Relaxed surfaces of RuIr (P-6m2)

Miller indices refer to the conventional cell with roughly a = 2.7 Å, c = 4.3 Å. A slab's termination, or an adsorbate's site, needn't be the most stable one. Unless it was free, the lattice is the bulk crystal's, which may come from another functional.

A (0001) slab with Ir beyond the crystal's formula (Ir4Ru3), relaxed in r2SCAN:
7
Lattice="2.7205 0 0 -1.3603 2.356 0 0 0 27.3858" pbc="T T F"
Ir 0 1.571 7.269
Ru 0 0 9.376
Ir 0 1.571 11.53
Ru 0 0 13.693
Ir 0 1.571 15.856
Ru 0 0 18.01
Ir 0 1.571 20.117

A (0001) slab with Ru2 beyond the crystal's formula (Ir6Ru8), relaxed in r2SCAN:
14
Lattice="2.7205 0 0 0 4.712 0 0 0 27.3858" pbc="T T F"
Ir 0 1.574 7.279
Ru 1.36 3.925 7.303
Ru 0 0 9.357
Ru 1.36 2.354 9.363
Ir 0 1.571 11.527
Ir 1.36 3.927 11.521
Ru 1.36 2.353 13.693
Ru 0 4.708 13.693
Ir 0 1.571 15.859
Ir 1.36 3.927 15.865
Ru 0 0 18.029
Ru 1.36 2.354 18.023
Ir 0 1.574 20.107
Ru 1.36 3.925 20.082

A (0001) slab with Ir3 beyond the crystal's formula (Ir5Ru2), relaxed in r2SCAN:
7
Lattice="2.7205 0 0 -1.3603 2.356 0 0 0 27.3858" pbc="T T F"
Ir 0 0 7.197
Ir 0 1.571 9.392
Ru 0 0 11.53
Ir 0 1.571 13.693
Ru 0 0 15.856
Ir 0 1.571 17.994
Ir 0 0 20.189
